Relaxed structures from a DFT study of the reaction O2* → 2 O* on Ir(111) precovered with 1.2 (EtCp) per nm²

They can include metastable forms and reference structures, such as a clean host or a free molecule. Learned potentials proposed many of the starting structures, and made any amorphous part.

A slab (C14H18Ir150), relaxed in rev-vdW-DF2 with the first 100 atoms held:
182
Lattice="13.643 0 0 -6.8215 11.8152 0 0 0 30" pbc="T T F"
Ir 1.364 0.788 6
Ir 4.093 0.788 6
Ir 6.821 0.788 6
Ir 9.55 0.788 6
Ir 12.279 0.788 6
Ir 0 3.151 6
Ir 2.729 3.151 6
Ir 5.457 3.151 6
Ir 8.186 3.151 6
Ir 10.914 3.151 6
Ir -1.364 5.514 6
Ir 1.364 5.514 6
Ir 4.093 5.514 6
Ir 6.822 5.514 6
Ir 9.55 5.514 6
Ir -2.729 7.877 6
Ir 0 7.877 6
Ir 2.729 7.877 6
Ir 5.457 7.877 6
Ir 8.186 7.877 6
Ir -4.093 10.24 6
Ir -1.364 10.24 6
Ir 1.364 10.24 6
Ir 4.093 10.24 6
Ir 6.822 10.24 6
Ir 0 0 8.228
Ir 2.729 0 8.228
Ir 5.457 0 8.228
Ir 8.186 0 8.228
Ir 10.914 0 8.228
Ir -1.364 2.363 8.228
Ir 1.364 2.363 8.228
Ir 4.093 2.363 8.228
Ir 6.822 2.363 8.228
Ir 9.55 2.363 8.228
Ir -2.729 4.726 8.228
Ir 0 4.726 8.228
Ir 2.729 4.726 8.228
Ir 5.457 4.726 8.228
Ir 8.186 4.726 8.228
Ir -4.093 7.089 8.228
Ir -1.364 7.089 8.228
Ir 1.364 7.089 8.228
Ir 4.093 7.089 8.228
Ir 6.821 7.089 8.228
Ir -5.457 9.452 8.228
Ir -2.729 9.452 8.228
Ir 0 9.452 8.228
Ir 2.729 9.452 8.228
Ir 5.457 9.452 8.228
Ir 0 1.575 10.456
Ir 2.729 1.575 10.456
Ir 5.457 1.575 10.456
Ir 8.186 1.575 10.456
Ir 10.914 1.575 10.456
Ir -1.364 3.938 10.456
Ir 1.364 3.938 10.456
Ir 4.093 3.938 10.456
Ir 6.822 3.938 10.456
Ir 9.55 3.938 10.456
Ir -2.729 6.301 10.456
Ir 0 6.301 10.456
Ir 2.729 6.301 10.456
Ir 5.457 6.301 10.456
Ir 8.186 6.301 10.456
Ir -4.093 8.665 10.456
Ir -1.364 8.665 10.456
Ir 1.364 8.665 10.456
Ir 4.093 8.665 10.456
Ir 6.821 8.665 10.456
Ir -5.457 11.027 10.456
Ir -2.729 11.027 10.456
Ir 0 11.027 10.456
Ir 2.729 11.027 10.456
Ir 5.457 11.027 10.456
Ir 1.364 0.788 12.684
Ir 4.093 0.788 12.684
Ir 6.821 0.788 12.684
Ir 9.55 0.788 12.684
Ir 12.279 0.788 12.684
Ir 0 3.151 12.684
Ir 2.729 3.151 12.684
Ir 5.457 3.151 12.684
Ir 8.186 3.151 12.684
Ir 10.914 3.151 12.684
Ir -1.364 5.514 12.684
Ir 1.364 5.514 12.684
Ir 4.093 5.514 12.684
Ir 6.822 5.514 12.684
Ir 9.55 5.514 12.684
Ir -2.729 7.877 12.684
Ir 0 7.877 12.684
Ir 2.729 7.877 12.684
Ir 5.457 7.877 12.684
Ir 8.186 7.877 12.684
Ir -4.093 10.24 12.684
Ir -1.364 10.24 12.684
Ir 1.364 10.24 12.684
Ir 4.093 10.24 12.684
Ir 6.822 10.24 12.684
Ir 0.004 0.001 14.895
Ir 5.456 0.001 14.897
Ir 8.187 0.001 14.889
Ir 10.919 -0.001 14.89
Ir -1.359 2.369 14.895
Ir 1.371 2.375 14.906
Ir 4.094 2.388 14.924
Ir 6.82 2.37 14.892
Ir 9.551 2.37 14.897
Ir 0.008 4.73 14.904
Ir 2.733 4.728 14.92
Ir 5.445 4.724 14.91
Ir 8.189 4.738 14.908
Ir -2.724 4.751 14.925
Ir -4.087 7.09 14.921
Ir -1.376 7.08 14.914
Ir 1.379 7.084 14.919
Ir 4.085 7.076 14.911
Ir 6.827 7.084 14.913
Ir -5.44 9.446 14.911
Ir -2.738 9.438 14.904
Ir -0.006 9.446 14.901
Ir 2.733 9.445 14.888
Ir 5.463 9.445 14.898
Ir -4.091 11.813 14.896
Ir 2.727 1.538 17.06
Ir -0.013 1.563 17.085
Ir 5.48 1.563 17.077
Ir 8.191 1.566 17.079
Ir 10.915 1.564 17.076
Ir -1.357 3.918 17.073
Ir 6.833 3.917 17.074
Ir 9.546 3.895 17.065
Ir -0.013 6.312 17.054
Ir 5.48 6.317 17.055
Ir -1.329 8.69 17.055
Ir 1.368 8.697 17.074
Ir 4.093 8.699 17.075
Ir 6.787 8.688 17.059
Ir -5.465 11.047 17.076
Ir -2.721 11.046 17.072
Ir 0.007 11.031 17.083
Ir 2.729 11.033 17.078
Ir 5.452 11.035 17.082
Ir 1.35 3.916 17.155
Ir 8.169 6.28 17.157
Ir -4.102 8.694 17.249
Ir 4.11 3.905 17.317
Ir -2.713 6.273 17.317
Ir 2.72 6.333 17.258
C 1.858 4.239 19.198
C 8.684 6.602 19.198
C 4.186 4.767 19.337
C 2.028 5.723 19.259
C 3.428 6.047 19.305
C -2.635 7.144 19.336
C 8.844 8.087 19.256
C -3.402 8.419 19.302
C 3.248 3.672 19.35
C 10.077 6.043 19.351
H 5.41 1.754 19.518
H -1.413 4.125 19.487
H 2.868 1.574 19.619
H 9.702 3.945 19.631
H 1.244 6.376 19.648
H 8.053 8.736 19.636
H 3.832 6.965 19.735
H -3 9.34 19.728
H 1.083 3.797 19.838
H 5.183 4.712 19.778
H 7.911 6.162 19.843
H -1.639 7.101 19.777
C 3.415 2.392 20.134
C 10.252 4.766 20.138
C 4.837 1.954 20.445
C -1.964 4.328 20.429
H 4.835 1.024 21.032
H 5.389 2.718 21.014
H -1.957 3.399 21.017
H -1.404 5.096 20.986
H 2.866 2.55 21.085
H 9.718 4.926 21.097
